Relaxed structures: amorphous SiO2/HfO2 with an oxide layer of 50% Sc and 50% Yb

Each slab has the added oxide between SiO2 below and HfO2 above. Learned potentials melted, quenched and relaxed it. DFT then relaxed only its middle, for up to 12 steps.

A slab (Hf24O108Sc4Si24Yb4), relaxed in r2SCAN:
164
Lattice="10.5 0 0 0 10.5 0 0 0 29" pbc="T T F"
O 1.267 0.123 5.29
O 0.49 7.967 5.394
O 6.557 0.323 5.484
O 2.345 2.781 5.462
O 9.202 10.196 5.531
O 3.813 0.568 5.602
O 9.549 5.747 5.783
Si 2.338 1.19 5.92
O 1.743 5.409 5.947
O 5.148 8.707 5.891
Si 0.176 9.542 5.862
O 7.135 4.186 6.108
Si 5.132 10.328 6.147
O 4.388 4.452 6.175
Si 0.481 6.482 6.18
O 7.004 6.656 6.204
Si 2.765 4.144 6.317
Si 7.849 10.387 6.415
Si 8.097 5.47 6.484
Si 6.256 7.944 6.822
Si 5.749 4.013 6.998
O 7.51 8.94 7.086
O 1.971 1.234 7.503
O 0.181 9.492 7.476
O 5.652 2.505 7.553
O 7.8 0.941 7.677
O 5.297 0.058 7.773
O 0.517 6.892 7.754
O 2.685 3.723 7.887
O 8.501 5.274 8.059
O 5.387 7.601 8.153
Si 6.307 1.23 8.324
O 5.978 4.854 8.389
Si 0.326 8.301 8.544
Si 2.272 2.344 8.633
Si 7.355 5.178 9.211
O 9.555 8.169 9.525
O 1.645 8.61 9.452
O 3.393 1.608 9.584
Si 5.732 7.47 9.727
O 1.237 2.902 9.813
O 6.425 1.357 9.899
O 7.121 6.643 9.854
O 7.671 4.085 10.338
O 4.564 6.689 10.495
O 6.014 8.906 10.455
O 2.682 4.957 10.771
Si 3.233 1.1 11.118
Si 9.546 7.853 11.138
Si 1.702 8.843 11.055
Si 1.776 3.672 11.174
O 2.316 10.309 11.345
Si 6.107 1.308 11.471
Si 3.406 6.239 11.508
O 9.784 6.342 11.531
O 4.646 0.712 11.746
O 2.461 7.584 11.741
O 0.232 8.87 11.696
O 8.265 8.542 11.813
O 2.64 2.404 11.945
Si 7.321 3.96 11.941
Si 6.754 9.036 11.906
O 6.207 2.758 12.106
O 7.089 0.192 12.186
O 0.886 4.04 12.445
O 6.689 5.335 12.437
O 8.586 3.489 12.798
O 3.734 5.9 13.037
O 5.956 8.344 13.076
Yb 9.726 5.191 13.291
Sc 8.809 0.499 13.659
Sc 6.169 6.528 13.866
O 0.023 1.374 14.204
Yb 1.783 2.751 14.169
O 8.222 6.788 14.296
O 0.28 6.822 14.374
Sc 2.38 6.8 14.424
O 9.569 9.27 14.368
Si 9.453 7.692 14.852
O 7.917 1.654 14.966
O 0.292 3.884 15.028
O 5.713 4.763 15.199
O 4.416 7.035 15.335
O 2.192 8.461 15.384
O 2.317 1.209 15.549
O 5.011 1.474 15.572
O 3.014 4.824 15.743
Yb 0.869 10.146 15.681
Hf 9.558 2.572 15.805
Sc 6.337 2.834 15.761
Si 4.49 5.515 15.91
O 8.226 4.078 16.059
O 9.37 7.883 16.459
O 9.759 0.736 16.76
Hf 3.759 1.199 17.018
Yb 3.342 8.162 17.244
O 4.629 9.85 17.382
O 4.598 3.103 17.524
O 4.576 5.818 17.521
O 1.835 9.814 17.634
O 7.098 2.526 17.796
O 7.083 6.245 17.796
O 2.089 2.665 17.874
O 2.029 6.289 17.886
Hf 8.202 4.506 17.994
O 7.476 9.677 18.01
O 9.675 3.02 18.069
Hf 3.034 4.458 18.102
Hf 8.396 7.777 18.177
Hf 8.406 0.96 18.278
O 9.515 5.864 18.586
O 4.671 7.968 19.131
O 4.627 1.04 19.16
O 10.042 8.272 19.165
Hf 5.691 9.755 19.154
Hf 0.753 2.514 19.336
Hf 5.633 2.746 19.339
Hf 5.676 6.25 19.328
Hf 0.748 6.474 19.36
Hf 0.912 9.772 19.39
O 9.963 0.801 19.463
O 4.42 4.505 19.644
O 7.073 4.413 19.733
O 1.563 4.473 19.727
O 7.113 7.864 19.843
O 1.919 0.982 19.912
O 7.075 1.016 19.864
O 1.942 8.063 19.889
O 0.657 2.732 21.47
O 5.903 2.738 21.476
O 0.649 6.236 21.474
O 5.901 6.232 21.461
O 0.65 9.727 21.476
O 5.904 9.728 21.469
O 3.181 2.73 21.669
O 8.43 2.735 21.664
O 3.175 6.232 21.662
O 8.428 6.235 21.673
O 3.178 9.73 21.664
O 8.429 9.736 21.677
Hf 2.066 0.981 21.955
Hf 7.317 0.985 21.959
Hf 2.065 4.481 21.953
Hf 7.314 4.485 21.954
Hf 2.06 7.982 21.958
Hf 7.316 7.984 21.954
Hf 4.651 6.231 23.046
Hf 4.649 2.732 23.058
Hf 9.901 2.734 23.053
Hf 9.899 6.233 23.061
Hf 4.65 9.729 23.051
Hf 9.901 9.733 23.063
O 0.694 0.983 23.426
O 5.943 0.981 23.427
O 0.694 4.485 23.426
O 5.944 4.488 23.426
O 0.693 7.984 23.436
O 5.942 7.978 23.422
O 3.503 0.98 23.482
O 8.754 0.99 23.487
O 3.503 4.483 23.479
O 8.752 4.482 23.483
O 3.502 7.981 23.478
O 8.751 7.984 23.488

A slab (Hf24O108Sc4Si24Yb4), relaxed in r2SCAN:
164
Lattice="10.5 0 0 0 10.5 0 0 0 29" pbc="T T F"
O 7.506 3.908 5.225
O 5.923 6.235 5.415
O 10.264 2.8 5.503
Si 8.931 3.667 6.012
Si 6.281 4.722 5.987
O 3.517 6.931 6.044
O 1.143 0.468 6.133
O 2.437 2.69 6.139
O 4.933 3.802 6.059
O 5.306 8.948 6.057
O 9.44 5.187 6.322
Si 5.055 7.336 6.281
O 4.754 1.205 6.351
Si 0.943 2.064 6.418
O 1.452 8.335 6.539
Si 3.985 2.627 6.688
O 1.377 5.684 6.864
Si 2.263 7.018 7.047
Si 4.836 10.209 7.016
Si 1.723 9.815 7.118
O 8.547 2.899 7.394
O 3.308 9.922 7.443
O 6.855 5.044 7.476
Si 10.419 5.594 7.543
O 5.298 7.05 7.868
O 0.447 2.175 7.988
O 3.798 2.827 8.292
O 10.167 6.987 8.319
O 5.816 10.239 8.321
Si 6.586 6.3 8.46
O 7.691 7.498 8.525
O 1.031 9.946 8.54
Si 9.658 3 8.573
O 2.628 7.058 8.628
O 10.247 4.505 8.725
Si 9.048 7.463 9.381
O 9.462 8.968 9.751
Si 6.053 0.057 9.905
Si 4.016 2.466 9.869
O 6.346 5.682 9.919
Si 0.446 9.541 9.944
O 9.042 2.657 9.996
O 5.273 1.466 10.111
Si 2.253 7.082 10.227
O 7.623 0.235 10.363
O 2.691 2.034 10.639
O 4.551 3.836 10.585
O 1.484 8.503 10.599
O 8.884 6.582 10.668
O 5.384 9.41 10.838
O 0.045 0.341 10.915
Si 5.819 4.652 11.02
O 1.386 5.939 10.955
O 3.705 7.017 10.966
Si 8.851 0.312 11.446
Si 8.703 3.157 11.505
O 7.193 3.893 11.547
Yb 1.901 1.061 12.246
O 9.636 4.284 12.155
O 8.668 1.729 12.258
O 5.469 5.593 12.311
O 3.241 10.042 12.323
Yb 8.095 5.953 12.371
Si 4.746 9.514 12.352
Si 4.153 6.621 12.463
O 9.004 9.659 12.517
Sc 0.868 5.466 12.798
O 4.716 8.005 13.119
O 7.263 7.674 13.23
O 5.756 10.439 13.206
O 2.987 6.003 13.397
O 9.9 6.747 13.415
O 0.824 2.301 13.61
Hf 8.927 8.416 14.021
O 3.74 1.234 14.67
Si 0.033 2.649 14.948
Hf 5.606 0.602 15.046
O 9.417 3.85 14.953
O 1.141 5.484 14.99
O 6.275 2.799 15.069
O 5.158 5.637 15.137
Yb 6.162 7.537 15.096
O 10.293 9.385 15.298
O 7.776 10.018 15.325
O 8.172 7.02 15.447
O 9.475 1.5 15.567
Si 5.474 4.099 15.706
Hf 2.897 5.909 15.707
O 5.085 9.264 15.67
Sc 9.746 5.818 15.767
O 3.897 3.786 16.015
Si 9.212 10.43 15.965
O 1.145 2.787 16.166
Hf 3.106 1.903 16.402
O 2.711 7.735 16.51
Sc 8.139 3.139 16.565
O 4.893 1.058 17.035
O 6.513 4.328 16.961
O 10.059 7.063 17.261
O 2.34 0.103 17.413
Yb 0.809 8.771 17.432
Sc 4.095 9.331 17.449
O 9.582 4.489 17.471
O 9.591 10.208 17.528
O 2.306 5.355 17.569
O 7.958 1.815 18
O 5.867 6.586 18.013
Hf 0.948 3.859 18.098
O 5.97 9.493 18.237
O 2.688 2.689 18.29
Hf 5.97 4.745 18.945
Hf 5.974 0.993 19.006
O 5.542 2.856 18.981
O 0.327 2.26 19.09
Hf 9.511 6.437 19.118
O 3.902 8.038 19.107
Hf 9.363 0.873 19.194
O 0.891 7.609 19.229
Hf 2.23 1.05 19.293
Hf 2.608 6.566 19.256
O 8.117 7.782 19.361
Hf 6.17 7.925 19.37
O 4.101 0.264 19.642
O 0.71 5.084 19.683
O 7.791 5.085 19.686
O 0.655 10.324 19.682
O 7.646 0.073 19.831
O 4.158 5.229 19.753
O 2.444 1.18 21.346
O 5.945 1.184 21.346
O 9.445 1.179 21.347
O 2.443 6.427 21.33
O 5.941 6.431 21.329
O 9.447 6.428 21.333
O 2.444 3.898 21.53
O 5.946 3.902 21.532
O 9.448 3.898 21.528
O 2.443 9.153 21.537
O 5.946 9.156 21.54
O 9.444 9.152 21.537
Hf 0.696 5.014 21.811
Hf 4.194 5.014 21.811
Hf 7.698 5.014 21.809
Hf 0.694 10.266 21.828
Hf 4.194 10.266 21.828
Hf 7.696 10.268 21.83
Hf 2.445 2.43 22.928
Hf 5.946 2.432 22.927
Hf 9.447 2.432 22.927
Hf 2.443 7.673 22.919
Hf 5.944 7.674 22.919
Hf 9.444 7.676 22.92
O 0.698 1.133 23.304
O 4.196 1.132 23.303
O 7.696 1.135 23.305
O 0.695 3.576 23.346
O 4.194 3.575 23.344
O 7.698 3.577 23.342
O 0.697 6.378 23.288
O 4.193 6.377 23.287
O 7.693 6.379 23.283
O 0.692 8.82 23.35
O 4.192 8.818 23.348
O 7.695 8.82 23.352

A slab (Hf24O108Sc4Si24Yb4), relaxed in r2SCAN:
164
Lattice="10.5 0 0 0 10.5 0 0 0 29" pbc="T T F"
O 0.204 5.249 5.36
O 2.096 7.242 5.494
O 9.776 2.42 5.615
O 10 7.893 5.716
O 7.37 8.236 5.699
O 7.091 1.838 5.761
O 4.869 7.239 5.83
O 8.949 10.359 5.824
Si 0.604 6.722 5.981
Si 8.625 1.405 6.247
Si 10.411 3.842 6.197
Si 3.409 7.758 6.338
Si 8.78 8.806 6.297
O 4.255 3.054 6.365
O 3.461 9.398 6.363
Si 5.748 2.313 6.648
Si 6.324 7.329 6.551
O 7.015 5.874 6.74
O 1.421 3.504 6.78
O 9.135 4.276 7.11
O 5.224 0.851 7.169
Si 2.862 2.906 7.287
Si 3.783 0.12 7.394
O 2.651 1.291 7.356
O 6.499 3.457 7.52
Si 7.624 4.631 7.564
O 0.657 6.54 7.598
O 3.221 7.095 7.816
O 8.755 1.414 7.89
O 8.639 8.682 7.946
O 6.136 8.044 8.015
Si 1.826 6.92 8.64
O 3.176 3.6 8.745
Si 7.291 8.768 8.905
O 3.758 9.966 8.855
O 7.843 4.937 9.128
O 7.026 10.352 9.153
Si 8.071 1.091 9.308
O 1.638 8.367 9.298
O 7.231 2.364 9.791
O 2.226 5.877 9.776
Si 2.533 9.578 9.905
Si 2.267 4.278 9.97
O 1.4 0.235 10.104
Si 7.362 3.89 10.283
O 0.647 4.07 10.253
O 7.75 8.041 10.301
O 9.226 0.863 10.427
O 5.925 4.292 10.854
Si 0.062 0.041 11.03
O 10.145 8.967 10.982
O 3.202 3.849 11.206
O 8.662 3.911 11.293
O 9.714 6.342 11.279
Si 10.119 4.751 11.388
Si 9.018 7.864 11.383
O 3.143 9.203 11.357
Si 4.62 4.332 11.812
O 4.395 5.866 12.22
O 0.226 0.739 12.446
O 7.007 1.837 12.541
Yb 9.132 2.124 12.739
O 0.145 4.131 12.774
O 8.487 8.313 12.842
Si 3.115 8.841 12.956
O 4.882 3.332 13.061
O 6.654 6.678 13.35
O 2.034 7.674 13.322
O 4.641 8.268 13.297
Si 5.078 6.669 13.47
Yb 6.89 9.785 13.475
Si 5.88 2.186 13.617
O 2.844 10.051 13.957
O 8.528 0.482 14.104
O 5.303 0.756 14.067
O 8.719 3.472 14.443
O 10.01 6.385 14.707
Sc 8.052 7.124 14.703
O 4.491 5.926 14.787
Yb 0.197 4.165 14.9
Hf 1.17 7.384 15.047
O 6.314 2.857 15.069
O 3.246 2.545 15.158
Sc 3.655 0.635 15.326
O 7.004 8.896 15.282
Si 7.55 3.869 15.435
O 0.308 2.002 15.472
O 1.851 5.422 15.492
O 7.218 5.418 15.478
Hf 9.757 0.376 15.605
O 0.428 9.218 15.58
Hf 3.678 4.338 15.672
O 2.416 7.558 16.888
O 8.052 0.444 16.985
O 7.807 3.57 17.028
O 2.587 0.309 17.108
O 5.28 0.36 17.117
O 7.921 7.426 17.122
O 5.056 4.059 17.156
O 10.465 4.149 17.192
O 5.313 7.542 17.314
Hf 6.68 9.092 17.293
O 2.52 3.959 17.377
O 0.081 7.335 17.388
O 0.082 0.384 17.535
Yb 6.536 5.746 17.53
Sc 6.586 1.989 17.579
Sc 1.341 2.143 17.558
Hf 1.322 5.69 17.699
Hf 1.298 9.163 17.659
Hf 3.968 0.384 18.765
Hf 9.197 3.849 18.789
Hf 9.15 7.373 18.798
Hf 4.019 7.482 18.822
Hf 9.112 0.409 18.894
Hf 3.935 3.886 18.887
O 8.121 5.574 18.933
O 8.022 9.179 18.892
O 2.845 2.087 18.975
O 8.025 2.106 19.048
O 2.837 5.801 18.982
O 2.805 9.136 19.012
O 5.322 2.171 19.191
O 0.075 2.267 19.232
O 5.34 9.23 19.237
O 0.095 5.618 19.314
O 5.286 5.657 19.305
O 0.046 9.097 19.29
O 4.174 0.412 20.92
O 9.425 0.413 20.919
O 4.174 3.913 20.921
O 9.425 3.912 20.916
O 4.174 7.412 20.918
O 9.424 7.418 20.918
O 1.453 0.417 21.113
O 6.703 0.41 21.118
O 1.453 3.916 21.115
O 6.701 3.909 21.115
O 1.452 7.418 21.11
O 6.702 7.414 21.116
Hf 0.339 2.166 21.401
Hf 5.587 2.159 21.405
Hf 0.338 5.667 21.398
Hf 5.588 5.661 21.403
Hf 0.335 9.167 21.399
Hf 5.588 9.162 21.404
Hf 2.922 0.413 22.505
Hf 8.175 0.411 22.506
Hf 2.924 3.914 22.506
Hf 8.175 3.911 22.502
Hf 2.922 7.415 22.501
Hf 8.175 7.414 22.504
O 1.777 2.166 22.93
O 4.219 2.162 22.878
O 7.028 2.163 22.932
O 9.47 2.165 22.875
O 1.778 5.667 22.925
O 4.221 5.666 22.878
O 7.03 5.661 22.927
O 9.471 5.666 22.872
O 1.771 9.166 22.929
O 4.213 9.162 22.872
O 7.023 9.163 22.937
O 9.466 9.167 22.874

A slab (Hf24O108Sc4Si24Yb4), relaxed in r2SCAN:
164
Lattice="10.5 0 0 0 10.5 0 0 0 29" pbc="T T F"
O 7.592 0.254 5.337
O 5.003 0.852 5.328
O 8.409 8.034 5.343
O 2.281 0.068 5.614
O 10.147 10.115 5.563
O 7.334 5.437 5.715
O 4.732 4.597 5.777
O 6.743 2.852 5.883
Si 8.635 9.6 5.865
Si 6.46 1.243 5.998
Si 3.574 0.929 6.126
O 3.147 2.494 6.081
O 2.041 4.934 6.051
O 9.927 5.965 6.148
Si 8.407 6.592 6.173
Si 6.264 4.363 6.333
Si 3.355 4.049 6.466
Si 0.918 10.482 6.512
Si 0.693 5.272 6.919
O 0.814 1.424 7.234
O 8.428 9.501 7.474
O 3.861 0.274 7.602
O 6.341 0.931 7.59
O 0.218 3.897 7.583
O 7.872 6.981 7.665
O 0.94 9.397 7.716
O 5.873 8.886 7.781
O 6.105 4.55 7.965
O 3.555 4.084 8.091
O 1.153 6.205 8.146
Si 7.405 8.448 8.17
Si 5.293 10.36 8.242
Si 0.314 2.493 8.325
O 9.287 2.164 8.718
Si 4.897 4.13 9.005
Si 0.689 9.49 9.357
O 1.211 2.422 9.668
Si 0.887 6.57 9.671
O 10.01 -0.001 9.835
O 5.098 0.121 9.823
O 5.296 2.762 9.78
O 0.197 8.018 9.785
O 7.577 8.486 9.766
O 7.388 1.005 10.047
Si 8.97 1.24 10.002
O 4.713 5.333 10.075
O 2.046 9.776 10.238
O 2.36 6.608 10.339
Si 5.885 1.407 10.436
O 10.427 5.539 10.454
O 2.734 4.011 10.99
Si 3.363 5.493 10.952
Si 1.906 2.655 11.111
O 2.898 1.4 11.447
O 9.159 2.046 11.381
Si 7.702 8.26 11.375
Si 2.712 10.282 11.643
O 8.491 6.878 11.697
Si 9.784 5.944 11.926
O 6.177 7.961 11.925
O 5.764 1.446 12.07
O 4.111 9.52 12.095
O 8.254 9.558 12.133
O 0.881 2.809 12.358
O 3.575 6.075 12.421
O 9.315 4.506 12.532
Si 9.768 2.961 12.567
O 0.402 6.679 12.806
O 4.982 3.825 13.002
Si 5.245 8.731 12.986
O 1.84 9.899 12.954
Si 5.114 2.267 13.351
Yb 2.132 7.561 13.406
Yb 7.765 0.438 13.632
O 9.147 2.253 13.87
O 4.505 7.68 14.011
Hf 4.599 5.468 14.102
O 6.114 9.544 14.107
O 3.785 1.684 14.177
O 6.206 1.938 14.541
Sc 2.464 0.117 14.942
O 2.751 5.968 14.959
O 6.255 5.927 15.144
O 1.793 8.739 15.207
O 8.849 10.475 15.338
O 0.688 3.567 15.64
O 4.402 4.053 15.628
Yb 9.774 2.034 15.886
Yb 5.997 7.957 15.872
O 0.894 0.648 15.963
Hf 4.772 2.051 16.122
Hf 2.343 4.297 16.139
Sc 10.296 9.425 16.147
O 3.952 0.327 16.573
O 0.068 7.447 16.61
Sc 2.323 7.574 16.746
O 4.204 8.359 16.836
Hf 6.472 4.825 16.955
O 6.272 2.769 17.165
O 3.063 2.701 17.314
O 8.262 5.469 17.314
O 7.608 8.328 17.287
O 2.223 5.671 17.515
O 5.43 6.343 17.582
O 8.715 2.188 17.776
Hf 9.173 7.1 17.974
O 2.2 9.093 18.22
O 9.683 9.345 18.269
Hf 4.281 9.726 18.336
O 6.054 0.359 18.538
Hf 7.08 2.404 19.047
O 0.845 3.68 19.041
O 6.064 4.385 19.033
Hf 7.446 9.381 19.112
Hf 2.429 2.28 19.18
O 0.849 0.863 19.311
O 0.43 7.126 19.303
O 5.619 8.359 19.27
Sc 9.892 2.303 19.39
Hf 1.702 5.545 19.402
Hf 5.346 6.287 19.526
Hf 0.759 9.329 19.462
O 3.455 0.595 19.707
O 3.389 6.898 19.718
O 8.349 0.654 19.848
O 3.212 4.041 19.846
O 8.267 7.593 19.788
O 8.463 3.64 19.873
O 1.857 2.242 21.406
O 7.106 2.245 21.417
O 1.854 5.746 21.41
O 7.102 5.748 21.423
O 1.853 9.237 21.406
O 7.1 9.241 21.419
O 4.386 2.241 21.607
O 9.633 2.243 21.611
O 4.385 5.741 21.604
O 9.631 5.743 21.611
O 4.382 9.239 21.612
O 9.629 9.238 21.615
Hf 3.272 0.49 21.889
Hf 8.521 0.491 21.901
Hf 3.27 3.99 21.889
Hf 8.518 3.991 21.904
Hf 3.268 7.489 21.892
Hf 8.515 7.491 21.905
Hf 0.611 2.239 22.994
Hf 5.856 2.24 23.001
Hf 0.605 5.74 22.997
Hf 5.85 5.74 23.004
Hf 0.609 9.237 22.996
Hf 5.854 9.239 23.004
O 1.904 0.487 23.36
O 4.709 0.491 23.423
O 7.151 0.492 23.372
O 9.964 0.491 23.423
O 1.904 3.986 23.363
O 4.707 3.993 23.421
O 7.15 3.988 23.378
O 9.963 3.993 23.425
O 1.904 7.492 23.37
O 4.707 7.487 23.423
O 7.15 7.495 23.384
O 9.961 7.488 23.428

A slab (Hf24O108Sc4Si24Yb4), relaxed in r2SCAN:
164
Lattice="10.5 0 0 0 10.5 0 0 0 29" pbc="T T F"
O 1.678 7.81 5.207
O 2.26 10.498 5.44
O 1.025 2.388 5.65
O 1.518 5.007 5.705
O 9.948 6.637 5.673
O 4.038 8.484 5.859
O 7.526 5.428 5.979
Si 1.042 6.544 5.989
Si 2.509 8.99 5.965
Si 2.102 1.363 6.315
O 3.497 2.172 6.305
O 5.216 6.1 6.34
O 5.747 3.474 6.38
Si 0.705 3.779 6.425
O 9.637 4.157 6.398
O 5.687 0.768 6.465
Si 9.001 5.64 6.527
Si 6.244 4.941 6.826
Si 4.978 2.168 6.92
Si 4.938 7.596 6.868
O 6.199 8.6 7.14
O 2.074 9.091 7.518
O 1.365 6.654 7.588
Si 6.011 10.142 7.607
O 1.629 1.094 7.864
O 0.963 3.523 8.027
O 8.922 6.267 8.019
O 4.189 7.248 8.236
O 7.383 0.137 8.274
O 9.574 1.588 8.323
O 6.573 4.87 8.433
Si 1.471 7.997 8.513
O 4.911 2.234 8.563
O 4.709 10.22 8.632
Si 0.591 2.062 8.667
O 10.448 8.305 8.94
Si 8.236 1.189 9.142
O 7.463 2.599 9.335
Si 9.434 7.044 9.356
Si 4.544 1.012 9.613
Si 3.74 7.096 9.738
Si 6.858 4.013 9.752
O 2.302 7.788 9.867
O 3.634 5.516 9.998
O 8.213 7.838 10.112
O 3.131 0.889 10.312
O 0.856 1.948 10.258
O 10.073 5.891 10.383
O 8.761 0.786 10.643
O 5.57 3.868 10.69
O 7.793 4.943 10.662
O 5.589 1.048 10.826
O 4.737 7.774 10.819
Si 1.77 0.941 11.162
Si 4.269 4.629 11.169
Si 9.224 4.861 11.389
O 1.182 10.014 11.486
O 9.398 3.24 11.611
O 3.263 3.493 11.585
Si 7.815 8.292 11.608
O 6.873 9.576 11.745
Si 8.891 1.725 12.011
Si 6.236 0.508 12.201
O 6.827 7.065 12.225
Si 5.206 7.177 12.236
O 4.544 5.689 12.421
O 7.357 1.628 12.6
O 2.051 1.63 12.675
O 8.992 8.31 12.666
O 9.252 5.517 12.872
Si 2.502 3.222 12.975
O 1.384 4.337 13.103
O 9.824 1.102 13.19
Yb 0.262 9.231 13.163
O 5.223 0.226 13.435
O 4.765 7.987 13.538
O 1.12 7.273 13.55
Sc 7.775 6.489 14.113
O 3.452 3.05 14.243
Hf 0.308 5.503 14.277
Yb 3.493 1.011 14.523
Yb 2.995 7.224 14.515
O 2.511 9.358 14.741
O 7.194 4.899 14.962
Sc 5.547 9.134 15.149
Sc 10.054 1.708 15.2
O 10.131 3.735 15.158
O 7.267 8.27 15.201
O 10.158 9.81 15.279
O 9.322 6.418 15.435
O 1.767 5.938 15.723
O 1.582 1.252 16.049
O 4.817 0.43 16.065
Sc 8.494 4.313 16.222
O 4.489 7.56 16.214
O 8.398 2.123 16.256
Hf 1.369 9.723 16.279
Yb 8.982 8.232 16.527
O 0.62 8.098 17.183
Hf 1.422 6.306 17.644
O 10.199 5.285 17.721
O 6.778 10.418 17.742
O 10.207 0.67 17.76
O 3.215 5.127 17.783
O 6.437 5.403 17.796
O 2.893 10.202 17.762
Hf 4.747 6.533 17.916
Hf 4.967 1.034 17.952
Hf 8.287 1.31 18.122
Hf 1.533 1.286 18.376
O 8.12 8.095 18.413
O 3.439 2.305 18.473
O 6.272 2.444 18.468
O 2.81 7.472 18.627
O 8.632 3.171 18.792
O 5.188 8.083 19.124
O 1.113 2.987 19.264
Hf 6.762 4.243 19.338
Hf 3.008 4.043 19.423
Hf 6.934 9.198 19.381
Hf 10.078 4.386 19.464
Hf 3.283 9.17 19.472
O 4.869 0.041 19.749
O 1.431 5.408 19.809
O 1.692 0.055 19.906
O 8.204 0.254 19.886
O 4.851 5.041 19.852
O 8.361 5.351 19.98
O 3.163 4.1 21.542
O 6.665 4.1 21.543
O 10.165 4.102 21.545
O 3.165 9.35 21.531
O 6.662 9.353 21.532
O 10.165 9.355 21.53
O 3.164 1.376 21.726
O 6.664 1.377 21.729
O 10.164 1.381 21.727
O 3.165 6.624 21.737
O 6.665 6.625 21.735
O 10.165 6.627 21.725
Hf 1.413 0.262 22.013
Hf 4.913 0.26 22.011
Hf 8.414 0.263 22.012
Hf 1.413 5.51 22.026
Hf 4.914 5.51 22.027
Hf 8.415 5.509 22.027
Hf 3.164 2.842 23.121
Hf 6.664 2.842 23.123
Hf 10.165 2.843 23.125
Hf 3.165 8.099 23.118
Hf 6.665 8.099 23.118
Hf 10.165 8.097 23.112
O 1.414 1.693 23.544
O 4.912 1.694 23.542
O 8.414 1.694 23.546
O 1.415 4.136 23.498
O 4.913 4.136 23.496
O 8.413 4.135 23.5
O 1.41 6.948 23.547
O 8.418 6.95 23.547
O 1.413 9.388 23.484
O 4.912 9.389 23.485
O 8.411 9.389 23.481
O 4.915 6.949 23.55

A slab (Hf24O108Sc4Si24Yb4), relaxed in r2SCAN:
164
Lattice="10.5 0 0 0 10.5 0 0 0 29" pbc="T T F"
O 5.72 2.302 5.338
O 0.426 2.668 5.273
O 3.056 2.138 5.396
O 8.345 2.953 5.426
O 6.562 4.777 5.904
Si 6.883 3.196 6.033
Si 9.728 3.36 6.134
Si 4.426 1.811 6.186
Si 1.737 2.535 6.229
O 4.343 6.039 6.228
O 10.031 4.957 6.259
O 3.531 8.483 6.307
O 1.696 6.511 6.407
O 4.562 0.267 6.563
Si 3.181 6.99 6.808
O 1.871 3.975 6.998
Si 5.746 5.693 6.953
Si 0.891 5.282 7.099
O 1.403 1.349 7.305
O 6.633 6.939 7.441
Si 4.098 9.515 7.429
O 4.299 2.592 7.609
O 6.863 2.815 7.628
O 9.836 2.84 7.688
O 9.449 0.381 8.163
Si 0.095 1.511 8.261
O 5.412 4.876 8.314
O 5.341 8.984 8.319
Si 5.512 3.273 8.428
O 3.284 7.019 8.443
O 7.892 8.933 8.49
O 0.522 5.616 8.637
Si 6.588 8.017 8.645
O 2.936 9.624 8.581
Si 8.617 10.162 9.304
Si 2.646 8.211 9.395
O 1.041 8.195 9.602
O 0.242 1.754 9.865
O 5.569 2.752 9.924
O 9.259 3.899 10.101
Si 10.435 5.088 10.106
O 8.209 1.053 10.155
O 6.5 7.561 10.193
Si 9.329 2.32 10.548
O 9.373 9.321 10.511
O 9.781 6.522 10.645
Si 10.406 8.013 10.736
O 3.282 7.95 10.847
O 1.087 4.535 11.072
Si 5.52 3.19 11.489
O 5.61 9.644 11.636
O 4.156 3.977 11.732
Si 6.232 8.122 11.697
O 6.884 3.839 12.021
O 9.338 2.104 12.146
O 0.346 8.432 12.228
O 3.323 0.505 12.32
O 5.658 1.735 12.325
O 5.155 7.133 12.42
Si 3.55 7.405 12.352
Sc 2.418 4.21 12.496
Si 4.933 0.296 12.578
O 7.61 8.175 12.567
Yb 9.457 10.367 12.664
O 2.517 6.24 12.871
Sc 7.686 2.568 13.303
O 3.171 8.542 13.426
O 0.761 0.55 13.505
Si 2.316 1.014 13.519
O 7.843 0.594 13.826
O 2.616 2.58 13.776
Sc 1.086 7.571 13.908
O 5.15 10.417 14.146
O 9.87 6.525 14.166
Hf 8.286 7.769 14.402
O 9.694 9.176 14.627
O 2.709 0.261 14.938
O 7.914 3.736 14.997
O 5.519 5.057 14.997
O 0.527 3.879 15.273
Hf 3.949 9.075 15.257
O 5.842 2.318 15.449
O 6.377 8.503 15.446
Si 6.396 3.86 15.634
O 1.84 8.462 15.628
Yb 6.834 0.205 15.65
Sc 9.473 5.108 15.694
O 7.79 6.432 15.71
Hf 0.518 10.366 15.813
O 4.038 7.198 15.963
Yb 3.802 1.873 16.112
O 9.159 0.826 16.292
Hf 5.899 6.525 16.402
O 1.356 1.613 16.483
Si 1.228 3.244 16.558
O 0.566 6.104 16.841
O 4.4 10.379 16.831
O 2.805 3.62 16.935
O 6.249 4.426 17.189
Hf 2.333 7.056 17.269
O 0.376 9.437 17.488
O 8.674 4.999 17.607
O 7.643 10.13 17.841
Si 8.68 0.962 17.858
O 0.381 3.621 17.912
O 7.669 2.215 18.119
O 4.541 1.971 18.225
O 3.614 5.774 18.255
O 3.407 8.508 18.265
O 6.23 7.23 18.372
Hf 10.241 5.686 18.695
Hf 3.805 0.027 18.877
O 9.914 1.194 18.863
Hf 7.399 3.984 18.859
Hf 3.686 3.678 18.977
O 9.119 7.372 19.009
O 1.271 7.084 19.072
Hf 7.465 8.642 19.233
O 2.449 1.783 19.326
Hf 0.319 8.838 19.343
Hf 0.69 2.516 19.566
Yb 4.409 7.224 19.588
O 5.516 4.447 19.779
O 5.456 9.591 19.766
O 1.917 4.307 19.862
O 9.161 4.364 19.902
O 9.048 9.671 19.944
O 2.023 9.838 19.871
O 0.301 3.157 21.47
O 3.803 3.157 21.467
O 7.311 3.155 21.47
O 0.301 8.409 21.459
O 3.802 8.41 21.46
O 7.306 8.404 21.462
O 0.301 0.436 21.654
O 3.805 0.436 21.656
O 7.304 0.432 21.651
O 0.299 5.683 21.662
O 3.801 5.682 21.663
O 7.303 5.682 21.662
Hf 2.051 9.821 21.94
Hf 5.553 9.819 21.943
Hf 9.052 9.815 21.94
Hf 2.049 4.568 21.953
Hf 5.552 4.57 21.954
Hf 9.051 4.565 21.957
Hf 0.301 1.9 23.049
Hf 3.804 1.904 23.049
Hf 7.305 1.897 23.049
Hf 0.3 7.157 23.046
Hf 3.799 7.158 23.046
Hf 7.302 7.155 23.048
O 2.053 3.195 23.424
O 5.551 3.196 23.423
O 9.053 3.192 23.432
O 2.048 8.449 23.412
O 5.548 8.45 23.418
O 9.052 8.447 23.418
O 9.05 0.749 23.47
O 2.052 0.754 23.468
O 5.556 0.754 23.472
O 2.049 6.008 23.476
O 5.551 6.01 23.476
O 9.049 6.006 23.479
